Relaxed structures from a DFT study of interstitial O in amorphous In-Ga-Zn oxide (In:Ga:Zn = 4:2:3)

They can include metastable forms and reference structures, such as a clean host or a free molecule. Learned potentials proposed many of the starting structures, and made any amorphous part.

A periodic cell (Ga16In32O97Zn24), relaxed in r2SCAN:
169
Lattice="13.0345 0 0 0 13.0345 0 0 0 13.0345" pbc="T T T"
Zn 8.873 0.105 0.011
O 5.085 5.763 0.008
In 12.485 6.369 0.218
In 8.178 4.206 0.377
O 12.641 4.247 0.389
O 10.757 7.735 0.367
O 0.412 1.196 0.481
O 5.829 0.245 0.733
O 7.666 8.501 0.827
O 8.208 11.526 0.933
O 6.297 3.354 0.993
In 3.232 5.561 0.951
Zn 9.078 7.048 0.982
Zn 1.756 8.546 1.25
O 4.779 10.005 1.446
O 8.374 1.33 1.526
In 11.934 12.856 1.539
O 3.215 0.854 1.638
Ga 6.6 1.625 1.624
Zn 11.428 9.184 1.551
O 12.998 7.811 1.741
O 12.333 10.831 1.733
In 6.194 11.469 1.72
O 11.376 2.125 1.882
Ga 1.486 1.157 1.955
O 8.704 5.409 2.075
O 2.97 7.267 2.18
O 2.05 10.171 2.197
Zn 12.697 3.462 2.325
O 3.512 4.233 2.477
Zn 5.34 3.919 2.615
Zn 7.857 8.939 2.723
Zn 9.208 11.319 2.698
O 9.873 9.402 2.796
In 9.707 1.733 3.044
O 0.56 12.876 2.978
O 1.173 2.53 3.15
Ga 0.692 10.953 3.124
O 5.737 1.91 3.25
O 12.852 5.168 3.181
Zn 3.688 10.372 3.19
O 10.417 12.742 3.16
Zn 4.18 0.701 3.346
O 7.41 10.741 3.348
O 4.929 11.945 3.448
Ga 7.874 5.604 3.699
In 0.076 7.261 3.729
Ga 3.367 7.549 3.936
O 7.586 7.461 3.885
O 6.268 4.778 4.066
In 2.561 3.907 4.246
O 8.443 2.923 4.258
O 12.755 9.771 4.331
O 0.749 5.181 4.361
O 4.431 8.948 4.472
Zn 1.003 1.164 4.71
In 10.713 9.303 4.726
O 2.14 11.048 4.677
O 11.405 7.346 4.843
O 1.686 7.847 4.84
Zn 6.161 11.163 4.765
O 3.008 0.928 4.857
O 10.85 1.948 4.857
O 3.467 5.98 4.924
In 6.458 2.596 5.112
O 8.766 5.411 5.307
In 11.079 12.924 5.306
Ga 9.842 3.438 5.416
O 9.975 11.105 5.395
O 4.263 3.333 5.455
Ga 7.577 7.995 5.648
O 11.194 4.684 5.664
Zn 3.295 12.196 5.652
O 0.005 0.017 5.87
O 1.415 2.934 5.863
In 5.172 5.321 5.929
Ga 10.29 6.351 5.923
In 1.282 9.625 5.868
O 7.053 9.77 6.02
O 6.915 0.865 6.246
O 9.353 8.218 6.197
O 4.971 11.413 6.343
In 0.027 4.353 6.39
O 6.145 7.199 6.499
Zn 2.498 6.784 6.572
In 4.997 9.168 6.595
In 3.141 2.06 6.811
O 6.512 3.871 6.812
In 8.661 10.834 6.941
O 2.936 8.712 7.056
O 10.209 0.085 7.249
O 9.271 3.231 7.192
Zn 8.092 5.045 7.271
O 1.069 5.814 7.445
O 0.343 10.461 7.514
O 2.862 13.025 7.464
In 8.472 1.226 7.653
O 3.94 5.729 7.668
O 9.713 6.132 7.708
In 0.922 12.427 7.656
In 5.612 12.889 7.711
O 4.829 1.871 8.138
O 11.735 7.884 8.331
Ga 9.876 7.96 8.346
O 7.733 12.215 8.266
O 12.242 3.951 8.368
O 9.325 9.775 8.545
Ga 6.052 3.35 8.623
Ga 10.458 3.666 8.611
O 2.251 2.836 8.674
Zn 2.569 4.775 8.706
Ga 11.15 0.394 8.831
O 5.138 9.316 8.761
O 12.941 0.686 8.899
O 6.988 5.138 8.899
Zn 12.807 9.39 8.995
O 7.262 2.036 9.211
Zn 0.397 2.59 9.215
In 12.936 6.372 9.241
In 3.04 8.916 9.153
O 10.192 1.881 9.311
In 5.183 6.194 9.322
O 1.172 8.1 9.668
O 5.146 12.441 9.69
O 4.724 4.072 9.849
O 2.332 10.792 9.811
Zn 3.699 2.093 9.855
In 8.779 11.337 10.03
O 10.715 12.087 9.955
O 9.623 4.319 10.055
O 9.407 7.57 10.116
O 1.406 5.198 10.2
O 3.683 7.234 10.224
Ga 6.093 9.152 10.313
Ga 3.483 12.076 10.366
In 8.283 5.84 10.454
O 6.596 7.322 10.486
Zn 6.384 0.572 10.661
In 8.701 2.473 10.779
O 12.312 9.812 10.835
O 2.68 0.681 10.91
O 7.332 10.291 11.002
O 8.198 0.318 11.212
O 0.05 2.487 11.176
O 12.124 6.671 11.219
Zn 2.055 7.135 11.226
In 10.853 8.375 11.327
O 5.056 1.785 11.435
Zn 1.129 10.311 11.449
O 7.253 3.887 11.502
Zn 0.845 0.672 11.581
Ga 11.476 11.518 11.567
In 1.248 4.098 11.949
O 5.164 8.983 11.926
O 9.993 10.326 11.892
O 0.207 11.96 11.868
In 5.199 3.846 12
O 3.837 11.655 12.166
O 8.148 6.162 12.547
O 2.289 9.096 12.461
O 9.654 2.942 12.598
O 3.146 3.736 12.659
In 6.294 7.361 12.664
Zn 8.255 10.021 12.74
O 10.854 0.065 12.766
In 3.97 0.634 12.797
In 11.613 2.362 12.79
O 1.567 6.18 12.846
Ga 3.924 9.948 12.87

A periodic cell (Ga16In32O97Zn24), relaxed in HSE06:
169
Lattice="13.0345 0 0 0 13.0345 0 0 0 13.0345" pbc="T T T"
In 12.562 6.332 0.31
In 8.18 4.114 0.38
O 12.698 4.223 0.399
O 0.38 1.167 0.495
O 10.799 7.545 0.45
O 5.814 0.263 0.753
O 7.727 8.454 0.771
O 8.172 11.559 0.882
O 6.258 3.36 0.996
In 3.27 5.575 0.957
Zn 9.078 6.938 0.971
Zn 1.792 8.574 1.268
Zn 11.273 9.329 1.329
O 4.788 9.997 1.419
O 8.368 1.433 1.495
O 3.193 0.874 1.619
Ga 6.582 1.64 1.633
In 11.901 12.884 1.589
O 0.026 7.83 1.733
In 6.174 11.47 1.682
O 12.304 10.875 1.792
O 11.358 2.154 1.891
Ga 1.468 1.165 1.956
O 8.697 5.304 2.072
O 3.03 7.288 2.176
O 2.045 10.219 2.185
Zn 12.697 3.485 2.335
O 3.488 4.274 2.502
Zn 5.303 3.899 2.628
Zn 7.855 8.938 2.662
O 9.834 9.471 2.723
Zn 9.158 11.376 2.666
O 0.552 12.904 2.997
In 9.69 1.793 3.05
O 1.172 2.551 3.139
Ga 0.678 10.968 3.12
O 12.778 5.188 3.236
Zn 3.68 10.374 3.167
O 10.352 12.804 3.181
Zn 4.163 0.706 3.331
O 5.734 1.911 3.263
O 7.379 10.741 3.298
O 4.909 11.951 3.408
Ga 7.848 5.557 3.674
In 0.044 7.314 3.711
O 7.478 7.411 3.747
Ga 3.35 7.549 3.944
O 6.244 4.749 4.081
O 8.442 2.98 4.268
In 2.529 3.938 4.257
O 12.768 9.787 4.333
O 0.696 5.2 4.354
O 4.391 8.962 4.479
In 10.718 9.37 4.605
Zn 0.997 1.184 4.703
O 2.118 11.065 4.687
Zn 6.108 11.151 4.719
O 1.666 7.846 4.84
O 2.999 0.946 4.851
O 10.811 1.998 4.88
O 3.439 5.988 4.945
O 11.412 7.415 4.855
In 6.449 2.641 5.109
O 8.739 5.468 5.294
In 11.032 12.982 5.346
Ga 9.832 3.509 5.438
O 10.006 11.143 5.414
O 4.237 3.349 5.461
Ga 7.499 7.974 5.495
Zn 3.27 12.213 5.652
O 11.137 4.784 5.775
O 12.992 0.079 5.875
O 1.403 2.983 5.861
In 5.141 5.323 5.936
Ga 10.22 6.488 5.902
O 9.263 8.357 5.917
In 1.29 9.626 5.853
O 6.963 9.746 5.934
O 6.903 0.917 6.224
O 4.949 11.434 6.334
In 13.029 4.385 6.394
O 6.117 7.194 6.427
Zn 2.484 6.785 6.59
In 4.982 9.165 6.59
In 3.124 2.066 6.796
O 6.499 3.899 6.818
In 8.646 10.617 6.837
O 2.947 8.707 7.073
O 9.265 3.231 7.208
O 10.235 0.123 7.32
Zn 8.069 5.092 7.287
O 2.8 0.015 7.444
O 1.053 5.813 7.475
O 0.374 10.464 7.498
In 8.471 1.214 7.585
In 0.874 12.445 7.615
O 3.942 5.728 7.693
O 9.54 6.375 7.655
In 5.616 12.9 7.664
O 4.823 1.861 8.118
O 7.727 12.152 8.098
O 12.255 3.806 8.317
O 11.745 7.849 8.412
Ga 9.903 7.971 8.544
O 9.272 9.728 8.538
Ga 6.056 3.334 8.61
Ga 10.493 3.553 8.612
O 2.246 2.804 8.667
Zn 2.554 4.742 8.684
O 5.207 9.315 8.761
Ga 11.12 0.308 8.946
O 6.989 5.117 8.934
O 12.913 0.574 8.985
Zn 12.83 9.391 8.967
O 7.281 2.008 9.165
Zn 0.398 2.507 9.225
In 3.108 8.912 9.161
In 13.029 6.422 9.303
O 10.22 1.837 9.391
In 5.183 6.153 9.356
O 5.179 12.446 9.648
O 1.229 8.139 9.693
Zn 3.687 2.074 9.846
O 2.406 10.762 9.832
O 4.741 4.045 9.852
In 8.628 11.47 9.877
O 9.617 4.319 9.974
O 10.603 12.007 10.086
O 1.445 5.185 10.205
O 3.733 7.252 10.246
O 9.479 7.547 10.289
Ga 6.189 9.129 10.3
Ga 3.529 12.069 10.363
In 8.3 5.816 10.474
O 6.634 7.296 10.476
Zn 6.353 0.645 10.629
In 8.708 2.472 10.751
O 12.281 9.801 10.781
O 2.686 0.643 10.92
O 7.539 10.188 10.976
O 8.162 0.305 11.173
O 0.091 2.474 11.199
O 12.264 6.659 11.29
Zn 2.115 7.177 11.278
O 5.021 1.782 11.442
Zn 1.137 10.282 11.396
O 7.251 3.792 11.516
In 10.981 8.297 11.452
Zn 0.842 0.628 11.598
Ga 11.474 11.453 11.674
In 1.282 4.099 11.948
O 5.265 9.019 11.91
O 0.207 11.913 11.873
In 5.197 3.835 12.007
O 3.921 11.655 12.151
O 9.698 2.945 12.54
O 2.331 9.094 12.453
O 10.364 10.126 12.503
O 8.111 6.064 12.551
In 6.326 7.348 12.649
O 3.165 3.737 12.671
O 10.848 0.059 12.8
In 3.965 0.62 12.802
In 11.641 2.362 12.801
Ga 3.97 9.938 12.83
Zn 8.399 10.008 12.753
O 1.621 6.157 12.858
Zn 8.868 0.145 13.029
O 5.081 5.78 12.991

A periodic cell (Ga16In32O97Zn24, charge -1, net moment 1 μB), relaxed in HSE06:
169
Lattice="13.0345 0 0 0 13.0345 0 0 0 13.0345" pbc="T T T"
Zn 8.888 0.085 0.008
In 12.497 6.349 0.304
In 8.228 4.171 0.384
O 12.855 4.213 0.394
O 10.784 7.766 0.389
O 0.38 1.144 0.463
O 5.821 0.265 0.781
O 7.698 8.485 0.759
In 3.273 5.567 0.933
O 8.176 11.513 0.902
O 6.32 3.355 1.004
Zn 9.116 7.019 0.959
Zn 1.766 8.588 1.333
O 4.806 10.011 1.439
O 8.403 1.36 1.527
In 11.947 12.837 1.531
O 3.189 0.906 1.614
Ga 6.628 1.636 1.64
Zn 11.488 9.164 1.595
O 12.364 10.828 1.736
In 6.189 11.484 1.723
O 0.024 7.815 1.814
Ga 1.451 1.204 1.934
O 11.441 2.197 1.951
O 8.65 5.401 2.061
O 11.806 5.357 2.171
O 3.01 7.271 2.154
O 2.054 10.245 2.206
O 3.488 4.276 2.495
Zn 12.66 3.641 2.645
Zn 5.295 3.871 2.62
Zn 7.85 8.965 2.658
Zn 9.205 11.331 2.667
O 9.869 9.422 2.758
In 9.757 1.75 3.027
O 0.565 12.909 2.969
O 1.165 2.544 3.143
O 10.42 12.75 3.136
Zn 3.686 10.382 3.2
Ga 0.696 11.005 3.154
Zn 4.172 0.707 3.323
O 5.769 1.901 3.27
O 7.413 10.763 3.324
O 4.931 11.951 3.44
Ga 7.79 5.632 3.647
In 0.015 6.795 3.634
O 7.392 7.473 3.724
Ga 3.261 7.555 3.932
O 6.25 4.72 4.066
O 8.522 2.965 4.287
In 2.503 3.957 4.264
O 0.604 4.938 4.253
O 4.347 8.931 4.467
O 12.672 10.114 4.47
Zn 1.024 1.187 4.714
O 1.522 7.815 4.724
In 10.748 9.335 4.652
O 2.169 11.022 4.706
Zn 6.154 11.139 4.748
O 10.916 1.89 4.839
O 11.443 7.359 4.78
O 3.03 0.912 4.859
O 3.411 6.003 4.939
In 6.508 2.62 5.11
O 8.559 5.728 5.329
In 11.114 12.852 5.291
O 4.23 3.352 5.439
O 9.941 11.114 5.393
Ga 9.932 3.315 5.458
Ga 7.557 7.87 5.519
O 11.089 4.732 5.582
Zn 3.312 12.182 5.664
Ga 10.226 6.442 5.837
In 1.224 9.587 5.809
O 0.018 0.029 5.866
O 1.413 2.92 5.892
In 5.127 5.303 5.915
O 6.989 9.67 5.938
O 9.324 8.316 5.977
O 6.947 0.892 6.247
In 13.025 4.378 6.289
O 5.002 11.403 6.346
O 6.1 7.164 6.426
Zn 2.436 6.762 6.548
In 4.981 9.103 6.544
In 3.158 2.049 6.79
O 6.503 3.879 6.8
In 8.614 10.621 6.856
O 2.905 8.664 7.011
O 10.295 0.168 7.224
O 9.267 3.22 7.185
Zn 8.093 5.073 7.237
O 1.002 5.814 7.432
O 0.44 10.444 7.54
O 2.865 13.023 7.457
In 8.506 1.154 7.648
O 9.697 6.246 7.636
In 0.933 12.431 7.615
O 3.928 5.702 7.673
In 5.656 12.875 7.684
O 4.864 1.848 8.109
O 12.229 3.755 8.19
O 7.799 12.119 8.179
O 11.777 7.894 8.436
Ga 9.931 7.905 8.462
O 9.312 9.67 8.505
Ga 6.1 3.315 8.601
Ga 10.484 3.57 8.597
Zn 2.509 4.743 8.612
O 2.299 2.799 8.663
O 5.143 9.265 8.714
Ga 11.193 0.373 8.827
O 12.983 0.639 8.929
O 7.017 5.129 8.888
Zn 12.837 9.435 9.028
In 3.058 8.894 9.094
O 7.316 2.008 9.19
Zn 0.428 2.583 9.194
O 10.208 1.832 9.332
In 5.17 6.129 9.333
In 13.022 6.449 9.326
O 1.215 8.148 9.74
O 5.187 12.448 9.659
Zn 3.74 2.072 9.84
O 4.806 4.03 9.858
O 2.427 10.746 9.855
O 10.721 12.044 9.914
O 9.649 4.297 10.001
In 8.813 11.245 9.953
O 1.352 5.098 10.109
O 3.685 7.221 10.192
O 9.452 7.506 10.2
Ga 6.082 9.101 10.28
Ga 3.543 12.067 10.369
In 8.296 5.786 10.457
O 6.596 7.279 10.471
Zn 6.416 0.583 10.644
In 8.765 2.442 10.795
O 2.719 0.655 10.922
O 12.323 9.798 10.877
O 7.324 10.266 10.921
O 8.218 0.343 11.222
O 0.1 2.514 11.182
O 12.173 6.663 11.296
Zn 2.161 7.331 11.358
In 10.898 8.352 11.383
Zn 1.156 10.334 11.444
Zn 0.843 0.683 11.534
O 5.078 1.765 11.451
O 7.311 3.825 11.521
Ga 11.463 11.515 11.56
O 9.966 10.305 11.805
O 0.205 11.971 11.797
In 1.333 4.138 11.905
O 5.18 8.948 11.911
In 5.252 3.82 12.005
O 3.922 11.657 12.167
O 8.173 6.114 12.533
O 2.314 9.123 12.506
O 9.755 2.971 12.592
O 3.207 3.755 12.637
In 6.337 7.335 12.643
Zn 8.243 10.027 12.682
In 3.983 0.629 12.805
O 1.619 6.194 12.823
O 10.847 12.997 12.792
In 11.726 2.468 12.896
Ga 3.974 9.948 12.862
O 5.118 5.757 13.012

A periodic cell (Ga16In32O97Zn24, charge -2), relaxed in r2SCAN:
169
Lattice="13.0345 0 0 0 13.0345 0 0 0 13.0345" pbc="T T T"
Zn 8.905 0.102 0.002
O 12.766 4.088 0.232
O 0.438 1.123 0.423
In 8.215 4.154 0.38
In 12.459 6.259 0.431
O 10.76 7.765 0.437
O 5.813 0.256 0.735
O 7.693 8.492 0.777
In 3.253 5.568 0.942
O 8.211 11.527 0.901
O 6.3 3.343 0.992
Zn 9.111 7.008 0.996
Zn 1.751 8.619 1.328
O 4.8 10.005 1.439
O 8.388 1.344 1.53
In 11.951 12.89 1.525
O 3.197 0.952 1.631
Ga 6.608 1.618 1.626
Zn 11.514 9.179 1.61
O 12.353 10.878 1.725
In 6.203 11.476 1.698
O 0.029 7.914 1.823
Ga 1.452 1.279 1.93
O 11.42 2.114 1.854
O 8.659 5.376 2.066
O 3.065 7.33 2.109
O 2.059 10.32 2.149
Zn 12.609 3.684 2.33
O 11.979 5.467 2.35
O 3.492 4.268 2.498
Zn 5.3 3.884 2.612
Zn 7.87 8.944 2.677
Zn 9.216 11.32 2.683
O 9.88 9.411 2.774
In 9.763 1.758 3.023
O 0.573 12.976 2.99
O 1.08 2.656 3.091
Ga 0.702 11.055 3.135
O 10.415 12.747 3.137
Zn 3.676 10.413 3.179
Zn 4.167 0.714 3.327
O 5.762 1.902 3.261
O 7.414 10.742 3.313
O 4.943 11.969 3.421
In 13.004 6.769 3.636
Ga 7.826 5.602 3.668
O 7.402 7.45 3.733
Ga 3.286 7.607 3.895
O 6.267 4.704 4.068
O 8.543 3.006 4.28
In 2.483 3.964 4.267
O 4.381 8.985 4.444
O 12.648 10.224 4.471
O 0.808 5.134 4.557
Zn 0.971 1.22 4.699
O 1.542 7.875 4.66
In 10.761 9.338 4.679
O 2.176 11.033 4.679
Zn 6.137 11.103 4.726
O 3.002 0.927 4.835
O 10.931 1.882 4.837
O 3.484 6.077 4.915
O 11.54 7.424 4.975
In 6.514 2.625 5.096
In 11.138 12.816 5.271
O 4.213 3.369 5.441
O 8.582 5.743 5.355
O 9.899 11.116 5.371
Ga 9.967 3.324 5.457
Ga 7.563 7.861 5.534
O 11.103 4.748 5.632
Zn 3.311 12.196 5.637
In 1.203 9.593 5.785
O 0.037 0.012 5.874
O 1.362 2.847 5.907
In 5.135 5.317 5.921
Ga 10.257 6.46 5.899
O 6.975 9.666 5.93
O 9.313 8.329 6.02
O 6.943 0.883 6.22
In 0.016 4.395 6.345
O 4.987 11.398 6.322
Zn 2.373 6.752 6.455
O 6.118 7.164 6.465
In 4.961 9.098 6.544
In 3.143 2.053 6.784
O 6.514 3.873 6.797
In 8.6 10.615 6.866
O 2.884 8.657 7.001
O 10.3 0.144 7.208
O 9.279 3.215 7.187
Zn 8.097 5.07 7.243
O 1.031 5.84 7.512
O 0.392 10.412 7.53
O 2.904 13.012 7.458
In 8.509 1.145 7.624
In 0.969 12.382 7.614
O 3.926 5.716 7.666
O 9.677 6.243 7.686
In 5.634 12.871 7.672
O 4.86 1.85 8.106
O 7.779 12.13 8.183
O 12.246 3.809 8.259
Ga 9.904 7.918 8.503
O 11.75 7.88 8.469
O 9.284 9.682 8.543
Ga 6.093 3.316 8.598
Ga 10.49 3.57 8.609
Zn 2.516 4.785 8.635
O 2.3 2.83 8.659
O 5.131 9.253 8.723
Ga 11.208 0.355 8.805
O 13.002 0.607 8.902
O 7.014 5.117 8.889
Zn 12.824 9.414 9.033
Zn 0.443 2.534 9.141
In 3.033 8.856 9.099
O 7.306 1.993 9.178
O 10.226 1.819 9.332
In 5.169 6.146 9.322
In 12.986 6.411 9.37
O 5.191 12.404 9.657
Zn 3.738 2.087 9.832
O 4.786 4.025 9.846
O 1.188 8.136 9.772
O 2.395 10.749 9.811
O 10.742 12.027 9.897
O 9.647 4.287 10.015
In 8.799 11.286 9.985
O 1.43 5.165 10.181
O 3.676 7.205 10.231
O 9.434 7.516 10.246
Ga 6.08 9.114 10.288
Ga 3.532 12.048 10.354
In 8.285 5.783 10.471
O 6.597 7.285 10.476
Zn 6.402 0.53 10.655
In 8.728 2.428 10.767
O 2.726 0.655 10.877
O 12.317 9.781 10.879
O 7.317 10.273 10.954
O 0.103 2.421 11.082
O 8.216 0.284 11.197
O 5.09 1.749 11.424
O 12.174 6.628 11.362
Zn 2.106 7.216 11.354
In 10.912 8.324 11.434
Zn 1.157 10.283 11.435
Zn 0.862 0.638 11.492
O 7.291 3.843 11.498
Ga 11.483 11.498 11.546
O 9.976 10.321 11.832
O 0.228 11.937 11.786
In 1.305 4.063 11.901
O 5.171 8.96 11.915
In 5.23 3.815 11.996
O 3.883 11.656 12.165
O 2.309 9.094 12.489
O 9.69 2.894 12.578
O 3.198 3.684 12.646
O 8.163 6.115 12.559
O 10.87 0.032 12.729
In 11.683 2.34 12.746
In 6.32 7.342 12.66
Zn 8.262 10.014 12.701
In 3.946 0.652 12.794
O 1.579 6.141 12.876
Ga 3.946 9.943 12.868
O 5.101 5.746 13.01

A periodic cell (Ga16In32O97Zn24, charge -2), relaxed in HSE06:
169
Lattice="13.0345 0 0 0 13.0345 0 0 0 13.0345" pbc="T T T"
O 12.768 4.097 0.22
O 0.417 1.123 0.433
In 8.213 4.143 0.373
In 12.483 6.269 0.442
O 10.771 7.756 0.438
O 5.808 0.263 0.777
O 7.699 8.474 0.761
In 3.265 5.574 0.947
O 8.188 11.522 0.894
O 6.303 3.347 1.003
Zn 9.116 6.989 0.971
Zn 1.764 8.619 1.35
O 4.801 10.024 1.435
O 8.387 1.357 1.531
In 11.941 12.895 1.53
O 3.186 0.953 1.612
Ga 6.612 1.631 1.641
Zn 11.52 9.175 1.62
O 12.338 10.891 1.739
In 6.197 11.48 1.711
O 11.406 2.121 1.847
O 0.035 7.912 1.837
Ga 1.445 1.275 1.927
O 8.647 5.363 2.054
O 3.079 7.328 2.124
O 2.048 10.321 2.17
Zn 12.612 3.678 2.316
O 12.019 5.471 2.349
O 3.488 4.292 2.512
Zn 5.291 3.881 2.627
Zn 7.873 8.944 2.66
Zn 9.207 11.325 2.67
O 9.881 9.425 2.775
In 9.758 1.77 3.017
O 0.568 12.977 2.978
O 1.088 2.658 3.081
Ga 0.688 11.059 3.139
O 10.396 12.762 3.14
Zn 3.668 10.423 3.185
Zn 4.165 0.72 3.314
O 5.767 1.909 3.276
O 7.407 10.741 3.309
O 4.939 11.972 3.425
Ga 7.82 5.599 3.658
In 13.005 6.77 3.652
O 7.402 7.445 3.716
Ga 3.289 7.606 3.908
O 6.266 4.705 4.077
O 8.539 3.005 4.274
In 2.473 3.967 4.271
O 4.37 8.995 4.458
O 12.663 10.186 4.464
O 0.819 5.149 4.585
Zn 0.975 1.222 4.691
O 1.546 7.873 4.675
In 10.764 9.349 4.668
O 2.168 11.048 4.696
Zn 6.123 11.097 4.727
O 3.005 0.936 4.828
O 10.903 1.898 4.827
O 3.491 6.088 4.931
O 11.524 7.43 4.955
In 6.529 2.637 5.099
O 8.596 5.72 5.334
In 11.095 12.851 5.272
O 4.19 3.382 5.448
O 9.923 11.116 5.401
Ga 9.956 3.347 5.452
Ga 7.547 7.873 5.507
Zn 3.314 12.209 5.645
O 11.105 4.755 5.652
O 13.032 0.012 5.833
In 1.219 9.597 5.779
O 1.356 2.851 5.904
In 5.123 5.313 5.929
Ga 10.245 6.471 5.881
O 6.962 9.67 5.933
O 9.293 8.344 5.96
O 6.951 0.904 6.229
O 4.99 11.414 6.338
In 0.015 4.394 6.356
O 6.115 7.164 6.436
Zn 2.362 6.749 6.458
In 4.961 9.091 6.549
In 3.134 2.054 6.778
O 6.501 3.877 6.797
In 8.603 10.583 6.854
O 2.896 8.652 7.011
O 10.292 0.177 7.21
O 9.273 3.217 7.18
Zn 8.088 5.08 7.237
O 2.848 13.029 7.439
O 1.025 5.833 7.527
O 0.425 10.419 7.524
In 8.506 1.152 7.625
In 0.923 12.405 7.56
O 3.937 5.705 7.683
O 9.65 6.286 7.662
In 5.661 12.877 7.666
O 4.856 1.839 8.093
O 12.235 3.759 8.234
O 7.797 12.113 8.163
Ga 9.922 7.907 8.531
O 11.763 7.865 8.494
O 9.29 9.661 8.527
Ga 6.088 3.309 8.593
Ga 10.485 3.552 8.6
Zn 2.504 4.775 8.633
O 2.303 2.819 8.656
O 5.141 9.236 8.722
Ga 11.188 0.357 8.813
O 12.977 0.598 8.878
O 7.011 5.116 8.892
Zn 12.836 9.414 9.02
In 3.05 8.845 9.097
O 7.305 1.992 9.17
Zn 0.441 2.522 9.151
O 10.208 1.817 9.338
In 5.164 6.119 9.34
In 13.02 6.436 9.401
O 5.191 12.425 9.639
Zn 3.736 2.067 9.827
O 1.209 8.149 9.785
O 2.442 10.716 9.846
O 4.8 4.011 9.856
O 10.719 12.028 9.9
O 9.633 4.285 9.992
In 8.799 11.262 9.96
O 1.41 5.138 10.179
O 3.684 7.201 10.229
O 9.456 7.499 10.266
Ga 6.084 9.09 10.287
Ga 3.55 12.04 10.358
In 8.287 5.777 10.464
O 6.596 7.267 10.477
Zn 6.4 0.551 10.645
In 8.725 2.432 10.767
O 2.735 0.633 10.896
O 12.312 9.78 10.866
O 7.33 10.253 10.926
O 0.115 2.417 11.098
O 8.208 0.305 11.201
O 5.08 1.746 11.445
O 12.203 6.647 11.383
Zn 2.136 7.255 11.386
In 10.93 8.321 11.446
Zn 1.158 10.28 11.422
Zn 0.868 0.632 11.516
O 7.284 3.82 11.509
Ga 11.474 11.496 11.543
O 9.982 10.307 11.827
O 0.216 11.931 11.777
In 1.309 4.073 11.908
O 5.191 8.946 11.921
In 5.228 3.807 12.005
O 3.93 11.65 12.161
O 8.159 6.091 12.544
O 2.322 9.104 12.506
O 9.702 2.912 12.562
O 3.199 3.718 12.645
O 10.866 0.017 12.742
In 6.331 7.323 12.653
Zn 8.26 10.014 12.689
In 3.966 0.626 12.802
In 11.686 2.353 12.75
O 1.597 6.148 12.885
Ga 3.967 9.938 12.861
Zn 8.898 0.099 13.033
O 5.106 5.746 13.011
